Relaxed structures: R-3c Ga2O3(0001) on P42/nmc ZrO2(001)

3 cells of Ga2O3(0001) on 5 of ZrO2(001), with [1-210] along [110]; the film is strained by +2.0% and −1.8% in the plane and +0.1% along its normal. The learned potential PET-MAD placed the film on the substrate, for up to three pairs of terminations. DFT then relaxed up to 6 Å on each side of the interface, with the rest of the substrate held and the rest of the film rigid, and the same atoms of each slab alone.

The interface (48 Ga, 142 O and 35 Zr atoms), relaxed in r2SCAN+rVV10:
225
Lattice="3.5958 3.5958 0 -10.7875 7.1917 0 0 0 50.4" pbc="T T F"
O -1.817 3.604 7.322
O 1.779 3.603 7.322
O -9.008 7.199 7.322
O -5.412 7.199 7.322
O -1.817 7.199 7.322
Zr -1.815 1.804 8.27
Zr 1.781 1.804 8.27
Zr -5.411 5.4 8.27
Zr -1.815 5.4 8.27
Zr -5.411 8.995 8.27
O -0.016 1.808 9.207
O -7.208 5.404 9.207
O -3.612 5.404 9.207
O -0.016 5.404 9.207
O -7.208 9 9.207
O -1.815 3.605 9.939
O 1.781 3.605 9.939
O -9.006 7.201 9.939
O -5.41 7.201 9.939
O -1.815 7.201 9.939
Zr -3.615 3.597 10.91
Zr -0.019 3.597 10.91
Zr 3.577 3.597 10.91
Zr -7.211 7.193 10.91
Zr -3.615 7.193 10.91
O -0.006 1.799 11.915
O -7.198 5.395 11.915
O -3.602 5.395 11.915
O -0.007 5.395 11.915
O -7.198 8.991 11.915
O -1.8 3.596 12.52
O 1.796 3.596 12.52
O -8.991 7.192 12.52
O -5.395 7.192 12.52
O -1.799 7.192 12.52
Zr -1.798 1.798 13.529
Zr 1.798 1.798 13.529
Zr -5.394 5.394 13.529
Zr -1.798 5.394 13.529
Zr -5.394 8.99 13.529
O 0 1.798 14.57
O -7.192 5.394 14.57
O -3.596 5.394 14.57
O 0 5.394 14.57
O -7.192 8.99 14.57
O -5.394 3.596 15.089
O -1.798 3.596 15.089
O 1.798 3.596 15.089
O -8.99 7.192 15.089
O -5.394 7.192 15.089
Zr 0 0 16.13
Zr -3.596 3.596 16.13
Zr 0 3.596 16.13
Zr -7.192 7.192 16.13
Zr -3.596 7.192 16.13
O 0 1.798 17.171
O -7.192 5.394 17.171
O -3.596 5.394 17.171
O 0 5.394 17.171
O -7.192 8.99 17.171
O -5.394 3.596 17.689
O -1.798 3.596 17.689
O 1.798 3.596 17.689
O -8.99 7.192 17.689
O -5.394 7.192 17.689
Zr -1.798 1.798 18.73
Zr 1.798 1.798 18.73
Zr -5.394 5.394 18.73
Zr -1.798 5.394 18.73
Zr -5.394 8.99 18.73
O 0.014 5.404 19.711
O -7.165 5.563 19.693
O -7.188 8.923 19.731
O -0.014 1.75 19.755
O -3.628 5.254 19.771
O -1.774 3.594 20.323
O -5.318 7.231 20.278
O 1.782 3.487 20.399
O -1.896 7 20.424
O -9.023 7.216 20.446
Zr -3.569 3.459 21.304
Zr -7.116 7.192 21.261
Zr -0.028 3.469 21.356
Zr 3.574 3.607 21.424
Zr -3.681 6.899 21.459
O -4.264 5.107 22.231
O -7.392 5.329 22.238
O 0.13 5.262 22.237
O -0.477 1.772 22.308
O -7.095 8.985 22.295
O -5.552 7.097 22.966
O -2.155 3.716 23.175
O -2.473 6.815 23.293
O -9.245 7.399 23.345
O 1.727 3.351 23.382
Zr -5.779 5.235 23.812
Zr -5.463 9.002 23.774
Zr -2.091 1.776 23.903
Zr 1.74 1.796 24.61
Zr -2.182 5.294 24.585
O -0.222 5.283 24.834
O -7.428 5.426 24.886
O -0.327 2.055 24.966
O -4.249 4.69 24.984
O -6.987 8.72 25.09
O -2.371 6.092 26.517
Ga -4.785 3.917 26.648
O 1.563 2.221 26.761
Ga -0.274 2.548 26.797
Ga -6.384 8.509 26.899
O -3.166 3.388 27.215
O -1.524 1.364 27.327
O -0.524 4.237 27.335
O -4.692 7.963 27.341
O -6.576 10.277 27.335
O -5.412 5.435 27.393
O -7.625 7.279 27.39
Ga 2.524 3.335 28.104
Ga -2.156 4.656 28.126
Ga -7.123 5.626 28.098
Ga 0.593 5.434 28.453
Ga -9.056 7.636 28.633
Ga -4.464 6.576 28.673
O -1.135 5.779 29.332
O 0.072 0.893 29.486
O -1.913 3.144 29.538
O 1.069 3.742 29.474
O -3.715 5 29.458
O -3.16 7.813 29.477
O -7.974 9.066 29.451
O -8.593 6.054 29.576
O -6.068 6.821 29.598
Ga -0.265 2.582 30.3
Ga -5.088 3.768 30.292
Ga -6.35 8.537 30.358
Ga 2.441 3.398 30.904
Ga -2.351 4.535 30.926
Ga -7.157 5.749 30.931
O -1.416 1.488 31.739
O 1.133 2.214 31.734
O -3.683 3.394 31.71
O -0.688 4.045 31.726
O -5.496 5.202 31.728
O -2.612 6.246 31.718
O -7.429 7.466 31.749
O -6.715 10.015 31.734
O -4.872 8.184 31.757
Ga 0.464 5.347 32.55
Ga -4.33 6.545 32.55
Ga -9.125 7.744 32.55
Ga -0.341 2.582 33.137
Ga -5.136 3.78 33.137
Ga -6.334 8.575 33.137
O 0.205 0.938 33.968
O -2.044 2.858 33.962
O 0.829 3.907 33.958
O -3.965 5.105 33.958
O -0.994 5.732 33.968
O -8.76 6.304 33.958
O -5.788 6.931 33.968
O -3.243 7.653 33.962
O -8.037 8.851 33.962
Ga 2.474 3.362 34.788
Ga -2.32 4.561 34.788
Ga -7.115 5.759 34.788
Ga 0.445 5.365 35.376
Ga -4.35 6.564 35.376
Ga -9.144 7.762 35.376
O -1.506 1.225 36.206
O 1.368 2.273 36.202
O -3.427 3.471 36.202
O -0.882 4.194 36.195
O -5.677 5.393 36.195
O -2.704 6.02 36.206
O -7.499 7.218 36.206
O -4.625 8.266 36.202
O -6.875 10.187 36.195
Ga -0.335 2.55 37.027
Ga -5.129 3.749 37.027
Ga -6.328 8.543 37.027
Ga 2.456 3.381 37.614
Ga -2.339 4.58 37.614
Ga -7.133 5.778 37.614
O 0.03 1.11 38.435
O -1.793 2.935 38.445
O 0.753 3.658 38.439
O -4.042 4.856 38.439
O -1.169 5.904 38.435
O -8.836 6.055 38.439
O -5.963 7.103 38.435
O -2.991 7.73 38.445
O -7.786 8.928 38.445
Ga 0.475 5.363 39.27
Ga -4.32 6.562 39.27
Ga -9.114 7.761 39.27
Ga -0.361 2.577 39.834
Ga -5.156 3.776 39.834
Ga -6.355 8.57 39.834
O -1.667 1.393 40.676
O 1.277 2.056 40.692
O -3.517 3.255 40.692
O -0.666 4.258 40.702
O -5.461 5.456 40.702
O -2.866 6.187 40.676
O -7.66 7.386 40.676
O -4.716 8.049 40.692
O -6.659 10.251 40.702
Ga 2.46 3.378 41.689
Ga -2.335 4.576 41.689
Ga -7.129 5.775 41.689
Ga 0.457 5.394 42.04
Ga -4.338 6.592 42.04
Ga -9.132 7.791 42.04
O 0.019 0.874 42.933
O -2.029 3.066 42.919
O 0.976 3.816 42.933
O -3.819 5.015 42.933
O -1.18 5.668 42.933
O -8.613 6.213 42.933
O -5.975 6.867 42.933
O -3.228 7.861 42.919
O -8.022 9.059 42.919
Ga -0.322 2.611 43.06
Ga -5.116 3.81 43.06
Ga -6.315 8.605 43.06

The strained slab of R-3c Ga2O3(0001) alone (48 Ga and 72 O atoms), relaxed in r2SCAN+rVV10:
120
Lattice="3.5958 3.5958 0 -10.7875 7.1917 0 0 0 30.24" pbc="T T F"
Ga -0.352 2.514 7.192
Ga -5.146 3.713 7.193
Ga -6.345 8.507 7.193
O -1.65 1.308 7.275
O 1.358 2.06 7.29
O -3.437 3.258 7.29
O -0.692 4.253 7.279
O -5.486 5.451 7.279
O -2.848 6.102 7.276
O -7.643 7.301 7.276
O -4.636 8.053 7.29
O -6.685 10.246 7.279
Ga 2.465 3.328 8.166
Ga -2.329 4.526 8.166
Ga -7.124 5.725 8.166
Ga 0.463 5.343 8.518
Ga -4.332 6.542 8.518
Ga -9.126 7.741 8.518
O -0.007 0.871 9.503
O -1.948 3.066 9.513
O 0.991 3.732 9.53
O -3.803 4.93 9.529
O -1.205 5.665 9.503
O -8.598 6.129 9.529
O -6 6.864 9.503
O -3.147 7.861 9.512
O -7.941 9.06 9.512
Ga -0.313 2.547 10.383
Ga -5.107 3.746 10.383
Ga -6.306 8.541 10.383
Ga 2.447 3.359 10.932
Ga -2.348 4.558 10.931
Ga -7.143 5.757 10.931
O -1.421 1.463 11.767
O 1.126 2.198 11.764
O -3.669 3.397 11.763
O -0.709 4.019 11.773
O -5.503 5.217 11.773
O -2.619 6.257 11.767
O -7.414 7.455 11.767
O -4.867 8.191 11.763
O -6.701 10.012 11.773
Ga 0.464 5.346 12.588
Ga -4.33 6.544 12.588
Ga -9.125 7.743 12.588
Ga -0.341 2.581 13.174
Ga -5.136 3.779 13.174
Ga -6.334 8.574 13.174
O 0.205 0.936 14.006
O -2.044 2.857 13.999
O 0.829 3.906 13.995
O -3.965 5.104 13.995
O -0.994 5.731 14.006
O -8.76 6.303 13.995
O -5.788 6.929 14.006
O -3.243 7.652 13.999
O -8.037 8.85 13.999
Ga 2.474 3.361 14.825
Ga -2.32 4.56 14.825
Ga -7.115 5.758 14.825
Ga 0.445 5.364 15.413
Ga -4.35 6.563 15.413
Ga -9.144 7.761 15.413
O -1.506 1.224 16.244
O 1.368 2.272 16.239
O -3.427 3.47 16.239
O -0.882 4.193 16.232
O -5.677 5.392 16.232
O -2.704 6.019 16.244
O -7.499 7.217 16.244
O -4.625 8.265 16.239
O -6.875 10.186 16.232
Ga -0.335 2.549 17.064
Ga -5.129 3.748 17.064
Ga -6.328 8.542 17.064
Ga 2.456 3.38 17.651
Ga -2.339 4.579 17.651
Ga -7.133 5.777 17.651
O 0.03 1.109 18.472
O -1.793 2.934 18.483
O 0.753 3.656 18.476
O -4.042 4.855 18.476
O -1.169 5.903 18.472
O -8.836 6.054 18.476
O -5.963 7.102 18.472
O -2.991 7.729 18.483
O -7.786 8.927 18.483
Ga 0.475 5.362 19.307
Ga -4.32 6.561 19.307
Ga -9.114 7.76 19.307
Ga -0.362 2.576 19.871
Ga -5.156 3.775 19.871
Ga -6.355 8.569 19.871
O -1.667 1.392 20.714
O 1.277 2.055 20.73
O -3.517 3.254 20.73
O -0.666 4.257 20.74
O -5.461 5.455 20.74
O -2.866 6.186 20.714
O -7.66 7.385 20.714
O -4.716 8.048 20.73
O -6.659 10.25 20.74
Ga 2.46 3.377 21.726
Ga -2.335 4.575 21.726
Ga -7.129 5.774 21.726
Ga 0.457 5.393 22.078
Ga -4.338 6.591 22.078
Ga -9.132 7.79 22.078
O 0.019 0.873 22.971
O -2.029 3.065 22.957
O 0.976 3.815 22.971
O -3.819 5.014 22.971
O -1.18 5.667 22.971
O -8.613 6.212 22.971
O -5.975 6.866 22.971
O -3.228 7.859 22.957
O -8.022 9.058 22.957
Ga -0.322 2.61 23.097
Ga -5.116 3.809 23.097
Ga -6.315 8.604 23.097
